Relaxed surfaces of Ba2MgMoO6 (Fm-3m)

Miller indices refer to the conventional cell with roughly a = 8.1 Å. A slab's termination, or an adsorbate's site, needn't be the most stable one. Unless it was free, the lattice is the bulk crystal's, which may come from another functional.

A (100) slab with OH added as an adsorbate (12 Ba, 1 H, 6 Mg, 6 Mo and 37 O atoms, net moment 1 μB), relaxed in r2SCAN with the first 36 atoms held:
62
Lattice="8.0981 0 0 0 8.0981 0 0 0 27.9472" pbc="T T F"
O 4.246 0 6.759
O 7.901 4.049 6.759
Ba 6.074 2.025 6.929
Ba 6.074 6.074 6.929
Mo 3.86 0 8.528
O 6.195 0 8.493
Mo 0.189 4.049 8.528
O 5.952 4.049 8.493
O 2.056 0 8.633
O 4.07 1.919 8.643
O 8.078 2.13 8.643
O 1.993 4.049 8.633
O 8.078 5.968 8.643
O 4.07 6.179 8.643
Mg 0.039 0 8.843
Mg 4.01 4.049 8.843
O 4.103 0 10.505
O 8.044 4.049 10.505
Ba 6.074 2.025 10.642
Ba 6.074 6.074 10.642
Ba 2.025 2.025 10.698
Ba 2.025 6.074 10.698
O 0.047 0 10.81
O 4.002 4.049 10.81
Mo 0 0 12.724
O 1.951 0 12.724
Mg 4.07 0 12.724
O 6.19 0 12.724
O 0.004 1.926 12.724
O 4.045 2.123 12.724
O 2.098 4.049 12.724
Mo 4.049 4.049 12.724
O 5.957 4.049 12.724
Mg 8.077 4.049 12.724
O 4.045 5.975 12.724
O 0.004 6.172 12.724
O 0.047 0 14.642
O 4.01 4.049 14.647
Ba 2.054 2.011 14.766
Ba 6.062 1.978 14.782
Ba 2.054 6.087 14.766
Ba 6.062 6.12 14.782
O 4.088 0 14.881
O 8.069 4.049 14.857
Mg 0.035 0 16.619
O 6.227 4.049 16.638
O 4.127 1.894 16.73
O 1.966 4.05 16.749
Mg 4.032 4.05 16.73
O 4.127 6.205 16.73
O 2.079 0 16.789
O 0.016 2.153 16.834
O 0.016 5.947 16.834
Mo 3.89 0 16.893
O 6.182 0.001 16.931
Mo 0.173 4.049 17.036
Ba 5.981 2.033 18.594
Ba 5.981 6.066 18.594
O 4.232 0 18.675
O 4.331 4.05 18.777
O 7.902 4.049 18.777
H 3.436 4.052 19.129

A (100) slab with OH added as an adsorbate (12 Ba, 1 H, 6 Mg, 6 Mo and 37 O atoms, net moment 1 μB), relaxed in r2SCAN with the first 36 atoms held:
62
Lattice="8.0981 0 0 0 8.0981 0 0 0 27.9472" pbc="T T F"
O 4.246 0 6.759
O 7.901 4.049 6.759
Ba 6.074 2.025 6.929
Ba 6.074 6.074 6.929
Mo 3.86 0 8.528
O 6.195 0 8.493
Mo 0.189 4.049 8.528
O 5.952 4.049 8.493
O 2.056 0 8.633
O 4.07 1.919 8.643
O 8.078 2.13 8.643
O 1.993 4.049 8.633
O 8.078 5.968 8.643
O 4.07 6.179 8.643
Mg 0.039 0 8.843
Mg 4.01 4.049 8.843
O 4.103 0 10.505
O 8.044 4.049 10.505
Ba 6.074 2.025 10.642
Ba 6.074 6.074 10.642
Ba 2.025 2.025 10.698
Ba 2.025 6.074 10.698
O 0.047 0 10.81
O 4.002 4.049 10.81
Mo 0 0 12.724
O 1.951 0 12.724
Mg 4.07 0 12.724
O 6.19 0 12.724
O 0.004 1.926 12.724
O 4.045 2.123 12.724
O 2.098 4.049 12.724
Mo 4.049 4.049 12.724
O 5.957 4.049 12.724
Mg 8.077 4.049 12.724
O 4.045 5.975 12.724
O 0.004 6.172 12.724
O 4.013 4.049 14.631
O 0.036 0 14.661
O 4.061 0 14.804
Ba 1.984 2.02 14.762
Ba 6.135 2.042 14.805
Ba 1.984 6.078 14.762
Ba 6.135 6.056 14.805
O 8.066 4.049 14.901
Mg 4.05 4.049 16.59
O 4.089 1.872 16.696
O 4.089 6.226 16.697
Mg 0.048 0 16.802
O 2.133 0 16.774
O 6.005 0 16.827
O 8.062 2.164 16.753
O 2.017 4.049 16.804
O 8.062 5.934 16.753
Mo 0.208 4.049 16.925
Mo 3.939 0 17.035
O 5.972 4.049 16.994
Ba 6.225 1.985 18.625
Ba 6.225 6.113 18.625
O 7.969 4.049 18.697
O 4.172 0 18.79
O 7.933 0 18.865
H 0.725 0.001 19.226

A (100) slab (12 Ba, 6 Mg, 6 Mo and 36 O atoms), relaxed in r2SCAN with the first 36 atoms held:
60
Lattice="8.0981 0 0 0 8.0981 0 0 0 27.9472" pbc="T T F"
O 4.246 0 6.759
O 7.901 4.049 6.759
Ba 6.074 2.025 6.929
Ba 6.074 6.074 6.929
Mo 3.86 0 8.528
O 6.195 0 8.493
Mo 0.189 4.049 8.528
O 5.952 4.049 8.493
O 2.056 0 8.633
O 4.07 1.919 8.643
O 8.078 2.13 8.643
O 1.993 4.049 8.633
O 8.078 5.968 8.643
O 4.07 6.179 8.643
Mg 0.039 0 8.843
Mg 4.01 4.049 8.843
O 4.103 0 10.505
O 8.044 4.049 10.505
Ba 6.074 2.025 10.642
Ba 6.074 6.074 10.642
Ba 2.025 2.025 10.698
Ba 2.025 6.074 10.698
O 0.047 0 10.81
O 4.002 4.049 10.81
Mo 0 0 12.724
O 1.951 0 12.724
Mg 4.07 0 12.724
O 6.19 0 12.724
O 0.004 1.926 12.724
O 4.045 2.123 12.724
O 2.098 4.049 12.724
Mo 4.049 4.049 12.724
O 5.957 4.049 12.724
Mg 8.077 4.049 12.724
O 4.045 5.975 12.724
O 0.004 6.172 12.724
O 0.045 0 14.637
O 4.004 4.049 14.637
Ba 2.024 2.025 14.747
Ba 2.024 6.073 14.747
Ba 6.073 2.024 14.804
Ba 6.073 6.074 14.804
O 4.106 0 14.942
O 8.043 4.049 14.943
Mg 0.039 0 16.602
Mg 4.009 4.049 16.604
O 2.055 0 16.81
O 4.069 1.918 16.803
O 8.078 2.13 16.804
O 1.994 4.049 16.811
O 8.078 5.968 16.804
O 4.069 6.18 16.803
Mo 3.858 0 16.918
Mo 0.19 4.049 16.92
O 6.196 0 16.954
O 5.951 4.049 16.96
Ba 6.074 2.022 18.518
Ba 6.074 6.076 18.518
O 4.243 0 18.687
O 7.905 4.049 18.689
